Relaxed structures: amorphous La54Y36Sr10 oxynitride with 39% N

A learned potential made each cell by melting and quenching, and DFT then relaxed it at 0 K.

A cell of the glass, with its volume free (La25N22O34Sr4Y17), relaxed in r2SCAN+rVV10:
102
Lattice="12.3105 0 0 0 12.3105 0 0 0 12.3105" pbc="T T T"
O 7.235 10.646 0.145
La 1.749 3.035 0.798
O 1.601 8.512 0.835
N 5.701 1.148 0.944
La 6.101 8.19 0.887
La 9.383 9.636 0.963
La 11.335 0.404 1.094
La 8.954 4.6 1.278
O 12.118 10.561 1.365
O 4.081 3.79 1.636
La 2.341 10.66 1.64
N 2.454 0.858 1.702
O 4.387 6.779 1.703
O 11.069 5.086 1.816
La 12.099 7.173 1.759
N 9.109 12.041 1.769
O 4.517 9.821 2.104
O 7.604 9.091 2.492
La 6.499 11.182 2.508
O 7.321 5.748 2.59
Y 4.381 1.866 2.682
O 9.297 2.86 2.811
Y 5.251 5.152 2.942
N 10.548 8.361 3.019
N 1.109 3.278 3.066
La 3.202 7.937 3.512
Y 11.713 10.243 3.618
Y 9.236 0.762 3.793
Y 1.4 1.211 3.755
La 11.239 3.711 3.837
O 1.217 6.574 3.76
O 1.576 9.879 3.761
N 11.563 0.195 3.851
La 8.505 7.559 3.991
O 5.691 3.274 4.107
N 7.107 0.031 4.53
O 4.07 5.843 4.599
N 3.466 1.347 4.692
Sr 7.99 3.903 4.693
La 2.143 4.556 4.809
O 10.075 5.539 5.137
Y 5.697 1.429 5.542
O 9.947 2.262 5.465
Sr 11.866 7.193 5.494
O 3.964 8.834 5.495
O 7.1 6.007 5.838
O 0.731 2.347 5.857
N 8.037 8.976 5.888
O 11.778 9.82 5.878
La 1.884 10.034 6.233
La 11.667 0.259 6.38
Y 5.797 8.064 6.446
Y 7.268 11.031 6.419
La 5.305 4.586 6.703
O 1.053 5.704 6.69
Y 2.778 1.425 6.769
N 6.936 2.721 7.041
N 9.355 11.719 7.044
Y 9.012 5.878 7.145
Y 9.87 9.433 7.083
O 3.176 3.608 7.281
N 4.779 0.379 7.352
Y 8.984 1.88 7.372
La 12.125 3.786 7.528
N 1.56 11.982 7.485
N 4.693 6.634 7.72
O 10.436 7.382 7.712
O 5.931 9.767 7.879
Y 2.513 6.815 8.009
O 2.085 8.866 8.222
N 9.856 4.032 8.287
O 11.089 1.287 8.533
La 3.914 10.812 8.687
Y 5.894 1.376 8.963
O 7.849 6.285 9.059
O 9.229 9.631 9.318
O 0.811 3.233 9.445
Y 9.747 11.851 9.36
Y 3.024 3.777 9.508
N 8.2 1.149 9.647
La 7.815 3.88 9.598
N 5.414 3.958 9.676
La 5.562 6.489 9.771
Sr 0.945 0.729 9.977
O 2.834 5.895 9.976
La 9.624 7.514 10.177
N 5.282 11.908 10.212
La 6.739 9.936 10.298
La 10.654 2.651 10.489
N 5.103 8.42 11.067
N 11.155 11.775 11.132
N 3.403 2.301 11.223
La 0.234 9.887 11.367
O 2.197 11.243 11.364
N 8.523 3.286 11.762
O 8.118 7.975 11.821
Y 3.967 0.26 11.897
Sr 3.077 7.256 11.946
O 11.078 8.129 11.956
O 12.147 2.217 12.096
La 5.346 3.292 12.053
La 7.816 0.727 12.207

A cell of the glass, with its volume free (La25N22O35Sr5Y17), relaxed in r2SCAN+rVV10:
104
Lattice="12.2075 0 0 0 12.2075 0 0 0 12.2075" pbc="T T T"
O 1.84 5.523 0.077
La 4.455 1.055 0.213
O 7.25 7.928 0.172
Y 8.787 1.801 0.274
Y 0.392 10.428 0.438
La 6.776 10.379 0.376
O 2.202 2.401 0.556
N 1.87 8.731 0.766
O 8.687 11.818 0.84
La 3.741 6.532 1.047
O 11.049 3.047 1.162
Y 6.379 3.843 1.243
Y 9.867 4.887 1.388
O 5.053 11.524 1.749
N 11.904 12.156 1.727
La 1.014 4.131 1.778
N 4.986 2.386 2.191
O 8.229 2.686 2.305
O 4.749 8.144 2.422
La 6.984 7.384 2.472
Sr 1.933 0.761 2.554
O 5.558 5.297 2.624
La 9.93 10.675 2.596
O 7.728 9.586 2.788
Sr 6.799 0.704 2.94
O 8.56 5.702 2.904
La 0.876 7.814 2.881
O 11.626 5.552 3.076
N 2.577 5.651 3.203
La 3.894 10.141 3.158
Sr 10.575 1.813 3.321
N 1.317 2.769 3.829
La 4.09 3.513 3.847
N 11.207 8.957 3.761
O 2.434 8.677 4.239
La 7.569 3.883 4.456
La 9.933 7.057 4.478
N 9.067 11.547 4.635
La 4.3 6.984 4.733
O 2.688 12.025 4.676
La 1.025 4.922 4.912
O 6.658 7.713 4.922
Y 7.471 9.84 5.077
O 5.213 10.465 5.081
N 6.23 1.796 5.265
N 9.338 2.563 5.357
O 5.49 4.896 5.745
Y 4.598 0.329 5.783
Y 1.444 1.481 5.831
O 8.71 5.405 5.894
La 10.809 10.409 5.96
O 11.492 6.073 6.06
O 3.388 2.199 6.339
Sr 2.001 9.827 6.289
La 8.098 0.923 6.436
N 9.291 8.648 6.369
Y 10.369 4.113 6.467
O 0.366 3.296 6.602
N 3.711 7.776 6.826
La 7.122 6.536 7.055
O 7.104 10.868 7.214
O 0.009 9.05 7.398
N 0.804 0.012 7.539
La 5.025 3.393 7.478
La 4.937 9.577 7.618
Y 10.977 7.345 7.795
O 4.436 11.922 7.854
Y 8.444 9.532 8.419
La 11.17 1.402 8.539
O 6.957 1.993 8.474
O 6.495 8.274 8.476
N 10.63 3.959 8.611
Y 0.689 4.267 8.551
O 2.954 4.872 8.59
N 10.248 11.272 8.593
Y 2.732 7.121 8.688
O 6.728 4.994 8.938
O 2.449 9.478 8.972
La 2.59 0.612 9.148
O 0.553 6.534 9.091
Y 0.196 10.404 9.128
N 9.22 7.31 9.27
La 6.289 -0.001 9.508
N 1.05 2.46 9.788
N 4.407 2.203 9.979
La 9.278 5.034 10.03
Y 6.437 3.191 10.339
Sr 6.088 6.866 10.465
N 7.879 10.321 10.522
O 3.767 7.547 10.666
O 10.217 1.305 10.814
La 3.026 3.867 10.794
Y 9.758 11.322 10.856
O 4.798 11.059 11.022
N 1.403 11.507 10.978
Y 3.106 9.686 11.05
N 11.15 9.47 11.21
Y 9.279 8.111 11.341
La 0.335 7.131 11.393
N 6.689 1.461 11.77
O 5.184 4.73 11.769
La 0.164 1.519 11.875
O 8.224 4.01 11.973
N 10.491 6.284 12.001

A cell of the glass, with its volume free (La24N21O32Sr5Y15), relaxed in r2SCAN+rVV10:
97
Lattice="12.0902 0 0 0 12.0902 0 0 0 12.0902" pbc="T T T"
Y 9.069 1.397 0.011
O 11.297 5.463 0.085
Y 3.102 4.256 0.297
La 6.479 3.453 0.433
O 4.856 9.045 0.39
N 4.237 2.313 0.502
La 0.341 7.382 0.465
O 7.412 7.491 1.131
O 0.544 1.497 1.36
N 9.681 11.647 1.393
O 4.988 5.307 1.559
Y 2.637 1.017 1.688
O 2.342 7.971 1.684
N 7.556 1.919 1.758
La 11.658 3.774 1.766
O 8.295 4.766 1.813
N 11.538 8.919 2.009
N 2.687 10.888 1.985
N 1.856 4.581 2.103
N 6.821 10.316 2.144
La 9.147 8.935 2.344
Y 11.266 0.468 2.724
La 4.709 9.667 2.733
Y 3.253 6.399 2.848
Y 7.927 12.031 2.78
Y 6.905 6.256 2.922
La 1.216 9.422 3.198
Sr 5.226 2.454 3.428
Y 8.442 3.204 3.373
N 10.537 2.427 3.601
N 2.941 1.623 3.721
N 5.077 7.466 3.818
O 8.408 7.493 3.981
O 0.218 11.401 4.181
Y 2.323 3.719 4.355
O 8.834 10.682 4.436
O 6.99 4.541 4.566
O 7.189 1.464 4.737
N 2.416 6.247 4.987
Sr 6.885 9.164 5.034
La 2.329 11.954 5.031
O 4.243 10.395 5.237
N 4.313 3.472 5.742
La 5.02 5.807 5.835
Sr 10.985 9.908 5.764
Y 8.291 0.029 6.018
La 11.127 2.371 6.079
N 1.054 3.488 6.109
Sr 8.656 6.171 6.144
La 3.173 8.393 6.083
O 1.335 9.649 6.142
La 0.31 5.832 6.366
Y 6.382 2.815 6.502
O 6.693 7.497 6.643
O 10.393 12.082 6.566
O 10.145 4.301 6.742
O 10.663 7.599 6.812
O 2.477 0.447 7.343
O 6.996 10.916 7.25
Sr 4.682 11.475 7.481
O 8.316 1.665 7.592
La 2.821 2.778 7.555
O 7.155 4.479 7.684
N 4.393 6.335 8.104
N 3.44 9.21 8.421
N 5.113 2.126 8.455
La 5.839 8.439 8.48
Y 9.036 3.612 8.641
La 1.537 10.604 8.595
Y 10.243 0.202 8.702
N 0.721 6.229 8.653
N 11.117 2.244 8.993
O 11.312 10.354 9.046
La 10.98 7.815 9.076
La 5.47 4.655 9.285
La 7.062 0.672 9.384
Y 2.664 7.126 9.378
O 9.832 5.494 9.596
La 11.925 4.461 10.012
O 5.451 11.398 10.432
O 6.632 8.098 10.498
N 8.961 11.835 10.517
La 3.933 1.149 10.558
O 7.741 2.606 10.586
O 1.969 3.166 10.63
O 1.167 8.599 10.644
N 2.023 11.882 10.717
La 0.387 1.47 11.001
O 6.69 5.356 11.101
O 3.622 6.035 11.07
N 10.021 8.295 11.465
La 10.8 10.356 11.61
La 8.899 6.164 11.764
La 6.959 9.992 11.846
La 2.83 9.902 11.867
O 10.739 2.762 11.989
Y 5.463 6.96 12.055

A cell of the glass, with its volume free (La25N22O34Sr4Y17), relaxed in r2SCAN+rVV10:
102
Lattice="12.189 0 0 0 12.189 0 0 0 12.189" pbc="T T T"
O 7.396 1.538 0.095
N 6.841 4.554 0.097
N 2.834 8.399 0.185
Y 11.659 2.184 0.479
N 10.477 4.406 0.612
Sr 7.035 8.412 0.554
La 3.857 6.484 0.729
Y 9.933 6.679 0.793
Y 10.564 11.265 0.849
Y 8.535 3.226 1.043
La 0.661 8.457 1.115
O 9.923 1.169 1.46
La 3.989 10.043 1.455
O 6.185 10.343 1.515
O 2.633 11.911 1.469
La 7.428 12.086 1.75
La 0.8 4.927 1.862
N 0.782 2.603 2.182
La 3.094 1.939 2.28
O 5.287 7.775 2.262
O 11.933 10.178 2.277
O 8.522 7.44 2.352
La 6.374 5.393 2.507
N 11.604 6.913 2.454
O 9.161 10.775 2.824
N 4.61 3.667 2.906
O 2.687 6.494 2.942
N 7.909 3.693 3.099
Sr 7.144 9.183 3.735
O 3.335 9.821 3.718
La 1.37 11.238 3.708
La 10.305 8.891 3.776
Sr 10.071 4.936 3.851
N 6.415 0.33 3.967
La 9.581 0.765 4.067
Y 4.224 7.744 4.333
O 11.769 0.201 4.523
O 2.443 1.314 4.477
Y 0.4 2.411 4.463
La 6.336 2.679 4.48
N 1.007 4.611 4.544
Y 3.397 4.699 4.529
La 0.795 7.015 4.567
O 10.434 2.806 4.8
N 5.508 5.9 4.773
La 4.704 11.455 5.178
O 0.01 9.367 5.337
O 5.508 9.247 5.561
O 10.912 6.333 5.703
N 8.764 8.826 5.669
N 2.751 7.019 6.056
O 2.06 11.289 6.053
La 7.227 5.797 6.29
N 9.622 0.262 6.385
Y 11.685 11.296 6.537
N 7.431 3.584 6.633
O 3.628 3.75 6.582
La 0.38 4.75 7.006
Y 8.621 10.631 7.04
La 2.322 1.249 7.091
La 9.599 2.474 7.069
La 2.306 9.197 7.084
O 4.652 0.48 7.201
N 0.17 2.463 7.164
Y 10.093 7.691 7.235
Y 3.688 5.664 7.642
Y 6.243 8.633 7.597
Sr 5.501 2.711 7.967
O 5.629 6.503 8.009
N 10.433 9.794 8.206
O 8.157 7.362 8.323
O 4.355 9.547 8.293
O 0.584 11.795 8.35
O 11.161 5.958 8.69
O 1.92 5.188 8.839
N 7.159 10.465 8.755
Y 5.21 11.559 9.045
N 1.655 8.617 9.276
Y 12.072 1.532 9.366
O 2.254 1.634 9.523
N 9.851 2.267 9.562
O 6.12 1.235 9.786
O 4.643 4.191 9.857
La 12.123 10.221 9.915
La 6.654 5.923 10.195
La 0.677 6.742 10.209
La 8.995 8.989 10.158
La 8.315 0.472 10.323
La 10.275 4.391 10.317
Y 2.401 3.689 10.441
Y 3.639 8.9 10.353
O 0.167 3.318 10.712
O 3.876 11.031 10.855
O 5.323 7.531 11.087
O 8.471 7.017 11.307
Y 2.336 0.333 11.445
N 12.185 0.143 11.479
N 11.32 8.248 11.545
La 5.517 2.734 11.601
N 8.845 10.8 11.721
O 1.974 5.407 11.954
O 3.201 2.271 12.073

A cell of the glass, with its volume free (La25N22O35Sr5Y17), relaxed in r2SCAN+rVV10:
104
Lattice="12.2932 0 0 0 12.2932 0 0 0 12.2932" pbc="T T T"
O 2.129 0.486 0.119
Sr 11.883 1.004 0.05
O 9.422 0.408 0.227
Y 2.927 6.636 0.222
La 9.003 10.335 0.414
O 7.814 8.064 0.535
O 1.251 7.961 0.602
La 7.59 1.874 0.716
N 7.15 4.357 0.837
La 5.535 9.185 0.887
La 1.456 10.389 0.98
La 4.185 0.699 1.338
O 11.074 8.958 1.391
O 12.269 2.829 1.531
Y 4.995 4.181 1.534
N 10.033 5.534 1.71
O 3.638 10.564 1.673
N 3.579 5.952 2.345
N 12.132 11.968 2.334
O 6.346 0.716 2.453
O 8.986 2.59 2.625
La 9.407 7.704 2.633
Sr 0.626 7.168 2.806
O 3.573 2.541 2.878
N 8.924 10.424 2.88
Y 8.079 4.586 2.963
Y 11.076 3.856 3.055
La 9.726 0.506 3.199
La 1.089 1.428 3.187
O 5.429 8.899 3.243
Y 11.341 10.14 3.433
O 1.273 9.431 3.521
O 6.012 4.138 3.603
O 7.674 6.67 3.73
Y 2.714 4.494 3.819
Y 3.485 9.775 3.843
La 6.821 10.86 3.934
N 0.545 4.87 3.999
La 5.431 6.671 4.095
O 11.301 1.846 4.417
O 11.024 7.74 4.417
La 5.666 1.858 4.494
O 4.448 11.657 4.454
O 9.708 4.623 4.696
O 7.961 0.685 5.062
O 1.864 1.166 5.53
N 11.004 10.886 5.544
Y 11.532 5.726 5.634
N 3.85 4.96 5.772
Sr 8.646 7.793 5.894
La 9.353 2.754 6.021
N 3.557 8.926 5.956
Sr 0.528 9.057 6.044
O 7.116 9.852 6.043
La 12.101 0.313 6.327
O 6.292 7.035 6.365
La 3.45 11.696 6.648
N 4.708 1.541 6.656
Y 2.974 6.838 6.719
N 0.853 6.719 6.826
Sr 8.772 11.429 6.777
La 2.912 2.888 6.918
Y 5.506 8.873 7.202
La 5.871 4.956 7.275
N 7.578 3.392 7.374
O 10.998 4.182 7.391
O 1.255 11.055 7.546
O 10.206 1.122 7.695
N 10.043 7.34 7.883
La 6.308 1.706 8.429
O 4.111 7.36 8.571
La 12.074 2.471 8.789
La 11.961 6.336 8.781
O 7.583 11.983 8.912
N 4.173 10.814 8.963
N 2.12 2.248 9.076
O 4.892 3.75 9.1
La 9.127 4.309 9.236
O 6.735 8.725 9.239
La 11.866 10.346 9.227
Y 8.907 7.883 9.648
O 0.646 8.245 9.676
Y 2.84 9.013 9.764
O 12.084 0.303 9.903
Y 6.184 10.69 9.968
La 2.325 0.086 10.08
La 9.385 0.745 10.079
N 7.445 5.821 10.157
Y 5.487 7.044 10.234
N 7.838 2.436 10.368
N 10.92 3.092 10.593
N 10.156 9.614 10.666
La 3.117 3.516 10.808
Y 6.283 3.971 10.946
N 10.412 6.405 10.919
O 1.385 10.403 10.88
O 1.587 5.173 11.436
N 4.163 8.35 11.47
O 4.575 5.371 11.636
Y 11.65 8.149 11.689
O 6.608 10.92 12.092
N 4.914 2.44 12.246
La 11.692 4.624 12.151
Y 8.489 6.035 12.27

A cell of the glass, with its volume free (La25N21O34Sr4Y16), relaxed in r2SCAN+rVV10:
100
Lattice="12.2866 0 0 0 12.2866 0 0 0 12.2866" pbc="T T T"
La 10.34 5.288 0.158
N 8.959 11.947 0.248
La 6.568 12.23 0.201
La 4.306 8.955 0.357
O 12.198 9.59 0.372
La 9.928 9.693 0.597
O 8.085 5.13 0.807
O 4.679 4.105 1.217
Y 6.694 3.534 1.301
La 9.475 1.665 1.497
N 5.496 10.604 1.474
N 2.602 7.217 1.624
O 6.055 7.483 1.633
O 11.66 0.994 1.856
O 2.448 10.18 1.909
O 7.119 1.484 2.033
Y 1.034 5.505 2.039
O 11.172 4.113 2.24
La 0.431 11.117 2.294
Sr 4.423 5.807 2.897
La 3.932 11.711 2.883
La 7.964 6.519 2.981
O 10.39 9.762 2.966
Y 6.003 9.143 3.218
Y 2.342 8.495 3.538
N 1.833 0.632 3.611
N 1.846 4.046 3.57
N 7.35 4.417 3.561
O 0.436 6.89 3.717
La 0.095 2.16 3.804
La 9.208 11.512 4.008
O 9.43 1.638 4.204
La 9.797 4.135 4.319
O 0.746 9.87 4.321
Sr 6.812 2.052 4.377
Y 3.261 2.522 4.36
N 4.219 9.771 4.437
O 7.218 10.465 4.351
Y 11.28 8.317 4.486
O 4.763 0.754 4.657
N 6.436 7.33 4.704
N 9.544 6.642 4.906
O 2.987 6.88 5.097
Y 1.227 5.487 5.2
O 4.97 3.584 5.54
O 11.749 4.099 5.715
La 6.783 5.082 5.936
Y 5.787 11.241 5.922
La 1.763 11.691 5.851
Y 4.664 8.008 6.117
La 8.152 8.685 6.14
N 9.234 11.041 6.175
N 11.925 0.542 6.274
N 2.365 2.345 6.401
O 8.744 3.571 6.432
O 6.889 0.929 6.683
Y 9.113 1.266 6.696
N 11.496 8.309 6.738
La 4.512 1.636 7.149
La 10.574 6.105 7.104
O 3.889 11.707 7.164
La 0.29 2.464 7.32
N 6.136 9.536 7.337
O 1.063 5.851 7.448
O 5.316 6.186 7.354
Sr 3.455 4.68 7.457
La 11.065 10.674 7.473
Y 1.238 8.158 7.81
O 3.447 8.274 8.041
O 1.225 10.39 7.974
O 8.835 8.037 8.294
N 9.312 1.349 8.908
O 4.804 2.953 8.971
La 4.086 10.33 9.053
Y 4.792 6.956 9.336
La 7.387 9.861 9.341
La 6.852 1.623 9.47
N 10.563 5.549 9.533
Y 10.189 3.325 9.647
O 0.113 3.077 9.731
O 3.172 5.478 9.783
La 0.765 5.393 9.871
O 0.39 7.911 9.863
Y 10.375 7.859 9.876
O 10.38 10.298 9.953
N 6.078 11.846 9.966
Sr 0.681 10.508 10.417
N 5.792 8.586 10.547
O 5.886 5.493 10.625
Y 10.103 0.141 10.659
O 2.722 9.366 10.996
O 12.226 0.326 11.134
La 4.423 3.927 11.108
O 6.323 2.384 11.635
N 10.312 2.678 11.747
La 7.14 6.95 11.838
N 9.45 7.649 11.899
La 0.223 2.265 12.067
N 0.379 5.764 12.183
Y 1.244 7.922 12.151
